Relaxed surfaces of CaZrZnS4 (P4122)

Miller indices refer to the conventional cell with roughly a = 7.7 Å, c = 10.8 Å. A slab's termination, or an adsorbate's site, needn't be the most stable one. Unless it was free, the lattice is the bulk crystal's, which may come from another functional.

A (110) slab (8 Ca, 32 S, 8 Zn and 8 Zr atoms), relaxed in r2SCAN:
56
Lattice="10.6878 0 0 0 10.8309 0 0 0 25.7222" pbc="T T F"
S 5.37 3.937 8.469
S 2.646 6.894 8.469
Ca 2.668 4.198 8.641
Ca 5.348 6.633 8.641
S 10.611 3.705 8.727
S 8.092 7.126 8.727
S 8.061 1.162 8.788
S 10.642 9.669 8.788
S 2.413 1.423 8.934
S 5.603 9.408 8.934
Zr 10.513 1.364 9.194
Zr 8.191 9.467 9.194
Zn 4.008 0 9.385
Zn 6.62 2.765 9.857
Zn 1.396 8.066 9.857
S 5.21 1.185 11.378
S 2.759 3.983 11.446
Ca 0.013 4.177 11.428
Ca 8.003 6.654 11.428
S 5.257 6.848 11.446
S 2.806 9.646 11.378
S 0.067 1.354 11.642
S 7.915 3.9 11.606
S 0.101 6.931 11.606
S 7.949 9.477 11.642
Zr 2.681 1.53 11.663
Zr 5.335 9.301 11.663
Zn 4.008 5.415 12.735
Zn 9.352 0 12.988
S 2.571 1.515 14.117
Zr 8.025 3.885 14.059
S 5.411 4.062 14.08
S 2.605 6.769 14.08
Zr 10.678 6.946 14.059
S 5.445 9.315 14.117
Ca 5.357 1.238 14.294
S 8.103 1.433 14.276
S 10.554 4.231 14.344
S 8.15 6.6 14.344
S 10.601 9.398 14.276
Ca 2.659 9.593 14.294
Zn 1.276 2.651 15.866
Zn 6.74 8.18 15.866
Zn 9.352 5.415 16.338
Zr 5.169 4.052 16.529
Zr 2.847 6.779 16.529
S 7.757 3.992 16.789
S 0.259 6.838 16.789
S 2.717 4.253 16.934
S 5.298 6.578 16.934
S 5.267 1.711 16.995
S 2.748 9.12 16.995
Ca 8.012 1.217 17.081
Ca 0.004 9.613 17.081
S 0.026 1.478 17.253
S 7.99 9.353 17.253

A (001) slab (8 Ca, 32 S, 8 Zn and 8 Zr atoms), relaxed in r2SCAN with the first 26 atoms held:
56
Lattice="7.6586 0 0 0 15.3172 0 0 0 25.7078" pbc="T T F"
S 3.871 2.056 11.412
S 7.596 5.609 11.393
S 3.871 9.715 11.412
S 7.596 13.268 11.393
Ca 5.746 0 11.518
Zr 5.819 3.829 11.518
Ca 5.746 7.659 11.518
Zr 5.819 11.488 11.518
S 7.596 2.049 11.643
S 3.871 5.602 11.624
S 7.596 9.708 11.643
S 3.871 13.261 11.624
Zn 1.96 1.96 12.854
Zn 1.96 9.619 12.854
S 5.602 3.871 14.084
S 2.049 7.596 14.065
S 5.602 11.53 14.084
S 2.049 15.254 14.065
Ca 0 5.746 14.19
Zr 3.829 5.819 14.19
Ca 0 13.405 14.19
Zr 3.829 13.478 14.19
S 2.056 3.871 14.296
S 5.609 7.596 14.315
S 2.056 11.53 14.296
S 5.609 15.254 14.315
S 2.443 11.736 8.493
S 5.38 0.041 8.612
S 1.98 3.753 8.596
S 5.743 8.067 8.693
Ca 7.628 1.843 8.84
Zn 4.338 13.319 8.75
S 1.997 0.066 8.905
S 2.112 7.793 8.88
Ca 0.223 9.759 8.878
S 5.731 11.469 8.948
Zr 3.643 1.983 9.027
S 5.574 3.603 8.996
Zr 3.869 9.497 8.994
Zn 1.932 5.65 9.995
Zn 1.841 13.387 10.105
Zn 5.595 1.936 15.62
Zn 5.649 10.359 16.193
Zn 5.812 6.406 16.481
Zr 1.853 3.673 16.694
Zr 1.889 11.589 16.726
S 3.772 13.32 16.668
Ca 1.95 0.049 16.839
S 0.033 2.119 16.79
S 3.689 5.736 16.819
Ca 1.968 7.938 16.814
S 0.216 5.767 17.041
S 0.061 9.81 16.953
S 0.228 13.309 17.03
S 3.736 2.18 17.083
S 3.758 9.911 17.362

A (100) slab (8 Ca, 32 S, 8 Zn and 8 Zr atoms), relaxed in r2SCAN with the first 22 atoms held:
56
Lattice="7.6586 0 0 0 10.6878 0 0 0 30.3372" pbc="T T F"
S 3.787 0.106 13.175
S 3.871 5.238 13.175
S 7.596 5.469 13.182
S 0.063 10.563 13.182
Ca 0 2.672 13.319
Zn 1.96 6.68 13.271
Zn 5.698 9.352 13.271
Zr 3.829 2.672 13.392
Ca 1.913 0 15.232
S 5.609 2.547 15.169
S 2.049 2.797 15.169
Ca 5.746 5.344 15.232
S 2.049 7.891 15.295
S 5.609 8.141 15.295
Ca 0 8.016 17.144
Zr 3.829 8.016 17.071
Zn 5.698 1.336 17.192
Zn 1.96 4.008 17.192
S 0.063 0.125 17.281
S 7.596 5.219 17.281
S 3.871 5.45 17.288
S 3.787 10.582 17.288
S 4.774 2.229 7.517
S 5.527 7.587 7.581
S 2.108 8.466 7.576
Ca 5.435 4.825 7.707
Ca 2.573 0.489 7.753
Zr 3.804 8.005 9.241
Ca 7.609 8.135 9.246
Zn 5.717 1.426 9.443
S 0.243 0.338 9.453
S 7.493 5.224 9.492
S 3.716 5.43 9.693
S 3.976 10.476 9.886
Zn 1.771 4.418 10.289
S 5.637 7.927 11.336
S 1.953 8.048 11.302
Zr 5.793 5.426 11.444
Zr 1.833 10.568 11.388
S 2.064 2.524 11.495
S 5.614 2.831 11.454
S 5.608 7.897 18.978
S 2.046 8.083 19.028
S 1.77 2.565 19.053
S 5.699 2.742 19.211
Zr 5.859 5.294 19.163
Zr 1.797 10.602 19.183
Zn 5.755 9.894 20.133
Zn 1.889 6.123 20.312
Zr 3.507 2.74 20.745
S 3.819 0.179 20.808
S 3.921 5.276 20.86
S 7.524 5.459 20.998
S 0.081 10.558 20.964
Ca 0.012 2.658 21.261
S 2.264 2.717 22.697

A (111) slab (12 Ca, 48 S, 12 Zn and 12 Zr atoms), relaxed in r2SCAN with the first 36 atoms held:
84
Lattice="10.8309 0 0 5.4154 11.9815 0 0 0 29.5813" pbc="T T F"
Zn 10.831 11.856 11.796
S 12.114 4.055 12.178
S 14.842 10.033 12.161
Ca 4.063 4.091 12.341
Ca 6.768 10.081 12.343
S 6.82 3.916 12.41
S 9.547 9.928 12.41
Zn 13.474 8.278 12.946
S 1.405 0.658 13.481
Ca 6.768 6.475 13.548
S 9.547 6.628 13.482
Ca 9.478 0.483 13.551
S 6.699 0.519 13.713
S 4.011 6.523 13.731
Zn 10.831 4.7 14.096
Zr 6.823 2.891 14.71
S 12.055 8.984 14.743
S 9.337 3.001 14.769
Zr 9.424 8.834 14.805
S 4.191 2.93 14.868
S 6.909 8.946 14.859
Zn 2.772 1.063 15.361
S 12.325 5.162 15.863
Zr 4.008 5.274 15.917
S 9.607 11.178 15.854
S 6.639 5.124 15.98
S 14.753 11.107 15.954
Zr 12.238 11.217 16.013
Zn 5.415 9.408 16.626
S 6.699 1.607 17.009
S 9.426 7.585 16.991
S 1.405 1.468 17.241
Ca 9.478 1.644 17.171
S 4.132 7.48 17.241
Ca 12.183 7.633 17.174
Zn 8.059 5.83 17.777
S 11.715 6.234 7.591
Ca 8.985 5.814 7.931
S 7.23 3.723 8.382
S 14.923 9.223 8.458
S 9.388 8.552 8.642
Ca 12.16 8.824 8.557
S 1.77 2.929 8.9
Ca 4.652 3.092 8.878
Zn 7.632 9.582 9.464
Zr 12.215 5.196 9.74
Zn 4.839 7.593 9.832
S 6.48 11.436 9.823
S 3.932 5.538 9.896
S 12.208 11.344 9.852
Zr 14.63 11.16 10.066
S 9.696 5.273 10.4
Zn 8.084 3.444 10.481
S 9.631 1.577 10.847
S 6.915 7.732 10.882
S 3.997 1.551 11.049
S 12.159 7.619 11.049
Zr 1.447 1.738 11.193
Zr 9.681 7.66 11.197
S 4.173 4.217 18.282
S 6.802 10.157 18.321
S 12.3 10.175 18.281
Ca 12.278 3.96 18.407
S 9.478 4.129 18.426
Ca 9.596 10.07 18.613
Zn 5.373 2.276 19.025
S 6.614 6.442 19.58
S 12.263 6.459 19.645
Zn 14.163 10.425 19.6
Zr 1.52 0.511 19.732
S 9.647 0.502 19.682
S 3.982 0.589 19.655
Zr 3.992 6.338 19.87
Zr 6.728 8.95 20.424
Zr 9.391 2.956 20.563
S 6.955 2.553 20.71
S 11.903 2.676 20.816
Zn 10.271 6.478 20.816
S 9.153 8.443 20.827
S 4.194 8.735 20.793
S 6.868 10.977 21.69
Ca 6.699 4.931 21.894
S 4.095 5.34 21.958
S 9.433 4.838 22.164
